Relaxed crystal structures

MoMnSb2 (P-3m1), relaxed in r2SCAN+rVV10:
{"group": "P-3m1", "cell": {"a": 4.142, "c": 5.775}, "sites": [["Mo", "1a", 0, 0, 0], ["Mn", "1b", 0, 0, 0.5], ["Sb", "2d", "1/3", "2/3", 0.2476]]}

MoMnSb2 (P21/m), relaxed in r2SCAN+rVV10:
{"group": "P2_1/m", "cell": {"a": 6.473, "b": 3.671, "c": 6.749, "beta": 89.23}, "sites": [["Mo", "2e", 0.0058, 0.25, 0.1852], ["Mn", "2e", 0.5186, 0.25, 0.3025], ["Sb", "2e", 0.1922, 0.25, 0.564], ["Sb", "2e", 0.6995, 0.25, 0.9184]]}

MoMnSb2 (P3m1), relaxed in r2SCAN+rVV10:
{"group": "P3m1", "cell": {"a": 4.306, "c": 112.49}, "sites": [["Mo", "1a", 0, 0, 0], ["Mo", "1b", "1/3", "2/3", 0.0074], ["Mo", "1c", "2/3", "1/3", 0.0165], ["Mo", "1a", 0, 0, 0.0243], ["Mo", "1b", "1/3", "2/3", 0.0327], ["Mo", "1c", "2/3", "1/3", 0.041], ["Mo", "1a", 0, 0, 0.0495], ["Mo", "1b", "1/3", "2/3", 0.0577], ["Mo", "1c", "2/3", "1/3", 0.0662], ["Mo", "1a", 0, 0, 0.0744], ["Mo", "1b", "1/3", "2/3", 0.0829], ["Mo", "1c", "2/3", "1/3", 0.0911], ["Mo", "1a", 0, 0, 0.0996], ["Mo", "1b", "1/3", "2/3", 0.1078], ["Mo", "1c", "2/3", "1/3", 0.1163], ["Mo", "1a", 0, 0, 0.1246], ["Mo", "1b", "1/3", "2/3", 0.133], ["Mo", "1c", "2/3", "1/3", 0.1409], ["Mo", "1a", 0, 0, 0.1498], ["Mo", "1b", "1/3", "2/3", 0.1567], ["Sb", "1c", "2/3", "1/3", 0.1679], ["Mn", "1b", "1/3", "2/3", 0.1815], ["Mn", "1b", "1/3", "2/3", 0.2067], ["Mn", "1b", "1/3", "2/3", 0.2316], ["Mn", "1b", "1/3", "2/3", 0.2564], ["Mn", "1b", "1/3", "2/3", 0.2812], ["Mn", "1b", "1/3", "2/3", 0.3061], ["Mn", "1b", "1/3", "2/3", 0.3309], ["Mn", "1b", "1/3", "2/3", 0.3557], ["Mn", "1b", "1/3", "2/3", 0.3806], ["Mn", "1b", "1/3", "2/3", 0.4054], ["Mn", "1b", "1/3", "2/3", 0.4302], ["Mn", "1b", "1/3", "2/3", 0.455], ["Mn", "1b", "1/3", "2/3", 0.4799], ["Mn", "1b", "1/3", "2/3", 0.5047], ["Mn", "1b", "1/3", "2/3", 0.5295], ["Mn", "1b", "1/3", "2/3", 0.5544], ["Mn", "1b", "1/3", "2/3", 0.5792], ["Mn", "1b", "1/3", "2/3", 0.6041], ["Mn", "1b", "1/3", "2/3", 0.629], ["Mn", "1b", "1/3", "2/3", 0.6544], ["Sb", "1a", 0, 0, 0.1944], ["Sb", "1c", "2/3", "1/3", 0.2191], ["Sb", "1a", 0, 0, 0.244], ["Sb", "1c", "2/3", "1/3", 0.2688], ["Sb", "1a", 0, 0, 0.2937], ["Sb", "1c", "2/3", "1/3", 0.3185], ["Sb", "1a", 0, 0, 0.3433], ["Sb", "1c", "2/3", "1/3", 0.3682], ["Sb", "1a", 0, 0, 0.393], ["Sb", "1c", "2/3", "1/3", 0.4178], ["Sb", "1a", 0, 0, 0.4426], ["Sb", "1c", "2/3", "1/3", 0.4675], ["Sb", "1a", 0, 0, 0.4923], ["Sb", "1c", "2/3", "1/3", 0.5171], ["Sb", "1a", 0, 0, 0.542], ["Sb", "1c", "2/3", "1/3", 0.5668], ["Sb", "1a", 0, 0, 0.5917], ["Sb", "1c", "2/3", "1/3", 0.6165], ["Sb", "1a", 0, 0, 0.6418], ["Sb", "1c", "2/3", "1/3", 0.665], ["Sb", "1a", 0, 0, 0.6857], ["Sb", "1b", "1/3", "2/3", 0.6996], ["Sb", "1c", "2/3", "1/3", 0.7198], ["Sb", "1a", 0, 0, 0.7335], ["Sb", "1b", "1/3", "2/3", 0.7537], ["Sb", "1c", "2/3", "1/3", 0.7673], ["Sb", "1a", 0, 0, 0.7876], ["Sb", "1b", "1/3", "2/3", 0.8011], ["Sb", "1c", "2/3", "1/3", 0.8215], ["Sb", "1a", 0, 0, 0.835], ["Sb", "1b", "1/3", "2/3", 0.8554], ["Sb", "1c", "2/3", "1/3", 0.8689], ["Sb", "1a", 0, 0, 0.8892], ["Sb", "1b", "1/3", "2/3", 0.9027], ["Sb", "1c", "2/3", "1/3", 0.9231], ["Sb", "1a", 0, 0, 0.9367], ["Sb", "1b", "1/3", "2/3", 0.9594], ["Sb", "1a", 0, 0, 0.9729], ["Sb", "1c", "2/3", "1/3", 0.9907]]}

MoMnSb2 (P-3m1), relaxed in r2SCAN+rVV10:
{"group": "P-3m1", "cell": {"a": 4.312, "c": 111.639}, "sites": [["Mo", "2d", "2/3", "1/3", 0.0042], ["Mo", "2c", 0, 0, 0.0126], ["Mo", "2d", "1/3", "2/3", 0.021], ["Mo", "2d", "2/3", "1/3", 0.0294], ["Mo", "2c", 0, 0, 0.0378], ["Mo", "2d", "1/3", "2/3", 0.046], ["Mo", "2d", "2/3", "1/3", 0.0547], ["Mo", "2c", 0, 0, 0.0628], ["Mo", "2d", "1/3", "2/3", 0.0712], ["Mo", "2d", "2/3", "1/3", 0.08], ["Mn", "2c", 0, 0, 0.0868], ["Sb", "2d", "1/3", "2/3", 0.0965], ["Mn", "2d", "2/3", "1/3", 0.1071], ["Sb", "2c", 0, 0, 0.1207], ["Mn", "2d", "2/3", "1/3", 0.1321], ["Sb", "2d", "1/3", "2/3", 0.1444], ["Mn", "2d", "2/3", "1/3", 0.1572], ["Sb", "2c", 0, 0, 0.1698], ["Mn", "2d", "2/3", "1/3", 0.1823], ["Sb", "2d", "1/3", "2/3", 0.1948], ["Mn", "2d", "2/3", "1/3", 0.2073], ["Sb", "2c", 0, 0, 0.2198], ["Mn", "2d", "2/3", "1/3", 0.2323], ["Sb", "2d", "1/3", "2/3", 0.2449], ["Mn", "2d", "2/3", "1/3", 0.2574], ["Sb", "2c", 0, 0, 0.2699], ["Mn", "2d", "2/3", "1/3", 0.2825], ["Sb", "2d", "1/3", "2/3", 0.2954], ["Mn", "2d", "2/3", "1/3", 0.308], ["Sb", "2c", 0, 0, 0.3188], ["Sb", "2d", "1/3", "2/3", 0.3396], ["Sb", "2d", "2/3", "1/3", 0.3535], ["Sb", "2c", 0, 0, 0.3739], ["Sb", "2d", "1/3", "2/3", 0.3877], ["Sb", "2d", "2/3", "1/3", 0.408], ["Sb", "2c", 0, 0, 0.4217], ["Sb", "2d", "1/3", "2/3", 0.4421], ["Sb", "2d", "2/3", "1/3", 0.4557], ["Sb", "2c", 0, 0, 0.4762], ["Sb", "2d", "1/3", "2/3", 0.4898]]}

MoMnSb2 (P63/m), relaxed in r2SCAN+rVV10:
{"group": "P6_3/m", "cell": {"a": 12.578, "c": 4.53}, "sites": [["Mo", "6h", 0.1007, 0.1344, 0.25], ["Sb", "6h", 0.2236, 0.2907, 0.75], ["Mn", "6h", 0.188, 0.3966, 0.25], ["Sb", "6h", 0.46, 0.9118, 0.25]]}

MoMnSb2 (Pmc21), relaxed in r2SCAN+rVV10:
{"group": "Pmc2_1", "cell": {"a": 3.693, "b": 6.669, "c": 6.387}, "sites": [["Mo", "2a", 0, 0.933, 0.005], ["Mn", "2b", 0.5, 0.57, 0.9911], ["Sb", "2a", 0, 0.3237, 0.1818], ["Sb", "2b", 0.5, 0.1708, 0.8052]]}

MgMoSb2 (Pmma), relaxed in r2SCAN+rVV10:
{"group": "Pmma", "cell": {"a": 5.87, "b": 4.102, "c": 7.748}, "sites": [["Mg", "2a", 0, 0, 0], ["Mo", "2d", 0, 0.5, 0.5], ["Sb", "2e", 0.25, 0, 0.3326], ["Sb", "2f", 0.25, 0.5, 0.8005]]}

MoMnSb2 (P3m1), relaxed in r2SCAN+rVV10:
{"group": "P3m1", "cell": {"a": 4.3, "c": 106.572}, "sites": [["Mo", "1a", 0, 0, 0], ["Mo", "1b", "1/3", "2/3", 0.0079], ["Mo", "1c", "2/3", "1/3", 0.0173], ["Mo", "1a", 0, 0, 0.0256], ["Mo", "1b", "1/3", "2/3", 0.0346], ["Mo", "1c", "2/3", "1/3", 0.0432], ["Mo", "1a", 0, 0, 0.0522], ["Mo", "1b", "1/3", "2/3", 0.0609], ["Mo", "1c", "2/3", "1/3", 0.0699], ["Mo", "1a", 0, 0, 0.0786], ["Mo", "1b", "1/3", "2/3", 0.0875], ["Mo", "1c", "2/3", "1/3", 0.0963], ["Mo", "1a", 0, 0, 0.1052], ["Mo", "1b", "1/3", "2/3", 0.114], ["Mo", "1c", "2/3", "1/3", 0.1228], ["Mo", "1a", 0, 0, 0.1316], ["Mo", "1b", "1/3", "2/3", 0.1401], ["Mo", "1c", "2/3", "1/3", 0.1494], ["Mo", "1a", 0, 0, 0.1567], ["Sb", "1b", "1/3", "2/3", 0.1687], ["Mn", "1a", 0, 0, 0.183], ["Mn", "1a", 0, 0, 0.2095], ["Mn", "1a", 0, 0, 0.2359], ["Mn", "1a", 0, 0, 0.262], ["Mn", "1a", 0, 0, 0.2883], ["Mn", "1a", 0, 0, 0.3145], ["Mn", "1a", 0, 0, 0.3408], ["Mn", "1a", 0, 0, 0.367], ["Mn", "1a", 0, 0, 0.3932], ["Mn", "1a", 0, 0, 0.4194], ["Mn", "1a", 0, 0, 0.4456], ["Mn", "1a", 0, 0, 0.4718], ["Mn", "1a", 0, 0, 0.498], ["Mn", "1a", 0, 0, 0.5243], ["Mn", "1a", 0, 0, 0.5505], ["Mn", "1a", 0, 0, 0.5767], ["Mn", "1a", 0, 0, 0.603], ["Mn", "1a", 0, 0, 0.6293], ["Mn", "1a", 0, 0, 0.6561], ["Sb", "1c", "2/3", "1/3", 0.1965], ["Sb", "1b", "1/3", "2/3", 0.2226], ["Sb", "1c", "2/3", "1/3", 0.249], ["Sb", "1b", "1/3", "2/3", 0.2752], ["Sb", "1c", "2/3", "1/3", 0.3014], ["Sb", "1b", "1/3", "2/3", 0.3276], ["Sb", "1c", "2/3", "1/3", 0.3539], ["Sb", "1b", "1/3", "2/3", 0.3801], ["Sb", "1c", "2/3", "1/3", 0.4063], ["Sb", "1b", "1/3", "2/3", 0.4325], ["Sb", "1c", "2/3", "1/3", 0.4587], ["Sb", "1b", "1/3", "2/3", 0.4849], ["Sb", "1c", "2/3", "1/3", 0.5111], ["Sb", "1b", "1/3", "2/3", 0.5374], ["Sb", "1c", "2/3", "1/3", 0.5636], ["Sb", "1b", "1/3", "2/3", 0.5899], ["Sb", "1c", "2/3", "1/3", 0.6161], ["Sb", "1b", "1/3", "2/3", 0.6429], ["Sb", "1c", "2/3", "1/3", 0.6674], ["Sb", "1b", "1/3", "2/3", 0.6892], ["Sb", "1a", 0, 0, 0.7039], ["Sb", "1c", "2/3", "1/3", 0.7253], ["Sb", "1b", "1/3", "2/3", 0.7397], ["Sb", "1a", 0, 0, 0.7611], ["Sb", "1c", "2/3", "1/3", 0.7755], ["Sb", "1b", "1/3", "2/3", 0.7968], ["Sb", "1a", 0, 0, 0.8112], ["Sb", "1c", "2/3", "1/3", 0.8325], ["Sb", "1b", "1/3", "2/3", 0.8469], ["Sb", "1a", 0, 0, 0.8682], ["Sb", "1c", "2/3", "1/3", 0.8827], ["Sb", "1b", "1/3", "2/3", 0.9036], ["Sb", "1a", 0, 0, 0.9184], ["Sb", "1c", "2/3", "1/3", 0.9383], ["Sb", "1b", "1/3", "2/3", 0.9538], ["Sb", "1a", 0, 0, 0.9717], ["Sb", "1c", "2/3", "1/3", 0.9891]]}

MoMnSb2 (Cm), relaxed in r2SCAN+rVV10:
{"group": "Cm", "cell": {"a": 13.454, "b": 4.334, "c": 54.208, "beta": 90.96}, "sites": [["Mo", "2a", 0, 0, 0], ["Mo", "2a", 0.3333, 0, 0], ["Mo", "2a", 0.6668, 0, 0], ["Mo", "2a", 0.1685, 0, 0.0271], ["Mo", "2a", 0.5018, 0, 0.027], ["Mo", "2a", 0.8351, 0, 0.0271], ["Mo", "2a", 0.0039, 0, 0.0573], ["Mo", "2a", 0.3372, 0, 0.0574], ["Mo", "2a", 0.6705, 0, 0.0574], ["Mo", "2a", 0.1724, 0, 0.0851], ["Mo", "2a", 0.5057, 0, 0.0849], ["Mo", "2a", 0.8392, 0, 0.0852], ["Mo", "2a", 0.0078, 0, 0.1151], ["Mo", "2a", 0.3406, 0, 0.1155], ["Mo", "2a", 0.6753, 0, 0.1154], ["Mo", "2a", 0.1786, 0, 0.1431], ["Mo", "2a", 0.5106, 0, 0.1413], ["Mo", "2a", 0.839, 0, 0.1432], ["Mn", "2a", 0.0127, 0, 0.175], ["Mn", "2a", 0.8377, 0, 0.2061], ["Mn", "2a", 0.655, 0, 0.2311], ["Mn", "2a", 0.4759, 0, 0.259], ["Mn", "2a", 0.2965, 0, 0.2877], ["Mn", "2a", 0.1169, 0, 0.3147], ["Mn", "2a", 0.9375, 0, 0.3422], ["Mn", "2a", 0.7579, 0, 0.3697], ["Mn", "2a", 0.5783, 0, 0.3972], ["Mn", "2a", 0.3987, 0, 0.4247], ["Mn", "2a", 0.219, 0, 0.4524], ["Mn", "2a", 0.0394, 0, 0.4799], ["Mn", "2a", 0.8598, 0, 0.5073], ["Mn", "2a", 0.6803, 0, 0.5349], ["Mn", "2a", 0.5009, 0, 0.5622], ["Mn", "2a", 0.3217, 0, 0.5896], ["Mn", "2a", 0.1421, 0, 0.6178], ["Mn", "2a", 0.9602, 0, 0.6442], ["Sb", "2a", 0.659, 0, 0.1773], ["Sb", "2a", 0.3617, 0, 0.1752], ["Sb", "2a", 0.2875, 0, 0.2368], ["Sb", "2a", 0.0223, 0, 0.2276], ["Sb", "2a", 0.9314, 0, 0.2909], ["Sb", "2a", 0.6616, 0, 0.2831], ["Sb", "2a", 0.5723, 0, 0.3458], ["Sb", "2a", 0.3031, 0, 0.3385], ["Sb", "2a", 0.2128, 0, 0.4011], ["Sb", "2a", 0.9436, 0, 0.3935], ["Sb", "2a", 0.8539, 0, 0.456], ["Sb", "2a", 0.5843, 0, 0.4485], ["Sb", "2a", 0.4947, 0, 0.5111], ["Sb", "2a", 0.2251, 0, 0.5036], ["Sb", "2a", 0.1358, 0, 0.5663], ["Sb", "2a", 0.866, 0, 0.5587], ["Sb", "2a", 0.7753, 0, 0.6198], ["Sb", "2a", 0.5069, 0, 0.6134], ["Sb", "2a", 0.8017, 0, 0.6778], ["Sb", "2a", 0.4745, 0, 0.6782], ["Sb", "2a", 0.1456, 0, 0.6707], ["Sb", "2a", 0.1473, 0, 0.7341], ["Sb", "2a", 0.4809, 0, 0.7346], ["Sb", "2a", 0.8143, 0, 0.7345], ["Sb", "2a", 0.1506, 0, 0.7886], ["Sb", "2a", 0.4844, 0, 0.7904], ["Sb", "2a", 0.8189, 0, 0.7903], ["Sb", "2a", 0.1553, 0, 0.8489], ["Sb", "2a", 0.4888, 0, 0.8487], ["Sb", "2a", 0.8222, 0, 0.8485], ["Sb", "2a", 0.1589, 0, 0.9031], ["Sb", "2a", 0.4922, 0, 0.9033], ["Sb", "2a", 0.8267, 0, 0.9034], ["Sb", "2a", 0.1643, 0, 0.9655], ["Sb", "2a", 0.4978, 0, 0.9655], ["Sb", "2a", 0.8309, 0, 0.9655]]}

MoMnSb2 (Cm), relaxed in r2SCAN+rVV10:
{"group": "Cm", "cell": {"a": 13.386, "b": 4.309, "c": 60.459, "beta": 90.93}, "sites": [["Mo", "2a", 0, 0, 0], ["Mo", "2a", 0.337, 0, 0.0004], ["Mo", "2a", 0.6677, 0, 0.0011], ["Mo", "2a", 0.1701, 0, 0.0266], ["Mo", "2a", 0.5033, 0, 0.0257], ["Mo", "2a", 0.8368, 0, 0.0256], ["Mo", "2a", 0.0056, 0, 0.0525], ["Mo", "2a", 0.3382, 0, 0.0529], ["Mo", "2a", 0.6718, 0, 0.0526], ["Mo", "2a", 0.1738, 0, 0.0782], ["Mo", "2a", 0.5076, 0, 0.0781], ["Mo", "2a", 0.8411, 0, 0.0778], ["Mo", "2a", 0.0089, 0, 0.1042], ["Mo", "2a", 0.3424, 0, 0.1051], ["Mo", "2a", 0.676, 0, 0.1049], ["Mo", "2a", 0.1793, 0, 0.1312], ["Mo", "2a", 0.5128, 0, 0.1296], ["Mo", "2a", 0.8421, 0, 0.1301], ["Mo", "2a", 0.01, 0, 0.1568], ["Mo", "2a", 0.1638, 0, 0.9738], ["Mn", "2a", 0.8448, 0, 0.1876], ["Mn", "2a", 0.6649, 0, 0.2102], ["Mn", "2a", 0.4863, 0, 0.2339], ["Mn", "2a", 0.3076, 0, 0.2604], ["Mn", "2a", 0.1269, 0, 0.2847], ["Mn", "2a", 0.9474, 0, 0.309], ["Mn", "2a", 0.7684, 0, 0.334], ["Mn", "2a", 0.5891, 0, 0.3587], ["Mn", "2a", 0.41, 0, 0.3834], ["Mn", "2a", 0.2309, 0, 0.4082], ["Mn", "2a", 0.0515, 0, 0.4328], ["Mn", "2a", 0.8723, 0, 0.4577], ["Mn", "2a", 0.6929, 0, 0.4824], ["Mn", "2a", 0.5135, 0, 0.507], ["Mn", "2a", 0.3343, 0, 0.5319], ["Mn", "2a", 0.1554, 0, 0.5564], ["Mn", "2a", 0.9766, 0, 0.581], ["Mn", "2a", 0.7979, 0, 0.6066], ["Mn", "2a", 0.6163, 0, 0.6303], ["Mn", "2a", 0.3373, 0, 0.942], ["Sb", "2a", 0.6592, 0, 0.163], ["Sb", "2a", 0.3634, 0, 0.1602], ["Sb", "2a", 0.2968, 0, 0.215], ["Sb", "2a", 0.033, 0, 0.2046], ["Sb", "2a", 0.9428, 0, 0.2629], ["Sb", "2a", 0.671, 0, 0.2564], ["Sb", "2a", 0.5826, 0, 0.3127], ["Sb", "2a", 0.3128, 0, 0.3059], ["Sb", "2a", 0.2239, 0, 0.3622], ["Sb", "2a", 0.9544, 0, 0.3552], ["Sb", "2a", 0.8658, 0, 0.4116], ["Sb", "2a", 0.5959, 0, 0.4047], ["Sb", "2a", 0.5073, 0, 0.461], ["Sb", "2a", 0.2372, 0, 0.4542], ["Sb", "2a", 0.1486, 0, 0.5106], ["Sb", "2a", 0.8786, 0, 0.5038], ["Sb", "2a", 0.7904, 0, 0.5602], ["Sb", "2a", 0.5202, 0, 0.5532], ["Sb", "2a", 0.4313, 0, 0.6082], ["Sb", "2a", 0.1622, 0, 0.6026], ["Sb", "2a", 0.4581, 0, 0.6607], ["Sb", "2a", 0.1301, 0, 0.6607], ["Sb", "2a", 0.801, 0, 0.6547], ["Sb", "2a", 0.1362, 0, 0.7118], ["Sb", "2a", 0.4685, 0, 0.7107], ["Sb", "2a", 0.8033, 0, 0.71], ["Sb", "2a", 0.1404, 0, 0.7611], ["Sb", "2a", 0.4748, 0, 0.7622], ["Sb", "2a", 0.8065, 0, 0.7605], ["Sb", "2a", 0.1436, 0, 0.8144], ["Sb", "2a", 0.476, 0, 0.8119], ["Sb", "2a", 0.8107, 0, 0.8118], ["Sb", "2a", 0.1472, 0, 0.8629], ["Sb", "2a", 0.4816, 0, 0.8636], ["Sb", "2a", 0.8131, 0, 0.8629], ["Sb", "2a", 0.4931, 0, 0.913], ["Sb", "2a", 0.8173, 0, 0.9126], ["Sb", "2a", 0.1414, 0, 0.9269], ["Sb", "2a", 0.5175, 0, 0.9684], ["Sb", "2a", 0.8162, 0, 0.97]]}

MoSb (Pnma), relaxed in r2SCAN+rVV10:
{"group": "Pnma", "cell": {"a": 6.58, "b": 3.55, "c": 6.655}, "sites": [["Mo", "4c", 0.0142, 0.25, 0.1731], ["Sb", "4c", 0.1847, 0.25, 0.5714]]}

MoMnSb2 (P21/m), relaxed in r2SCAN:
{"group": "P2_1/m", "cell": {"a": 6.498, "b": 3.694, "c": 6.781, "beta": 89.19}, "sites": [["Mo", "2e", 0.0056, 0.25, 0.1856], ["Mn", "2e", 0.5186, 0.25, 0.3014], ["Sb", "2e", 0.1919, 0.25, 0.564], ["Sb", "2e", 0.7015, 0.25, 0.9182]]}

MoMnSb2 (Pnnm), relaxed in r2SCAN+rVV10:
{"group": "Pnnm", "cell": {"a": 9.105, "b": 9.66, "c": 3.567}, "sites": [["Mo", "4g", 0.227, 0.2389, 0], ["Mn", "4g", 0.0443, 0.6362, 0], ["Sb", "4g", 0.3043, 0.958, 0], ["Sb", "4g", 0.4846, 0.6484, 0]]}
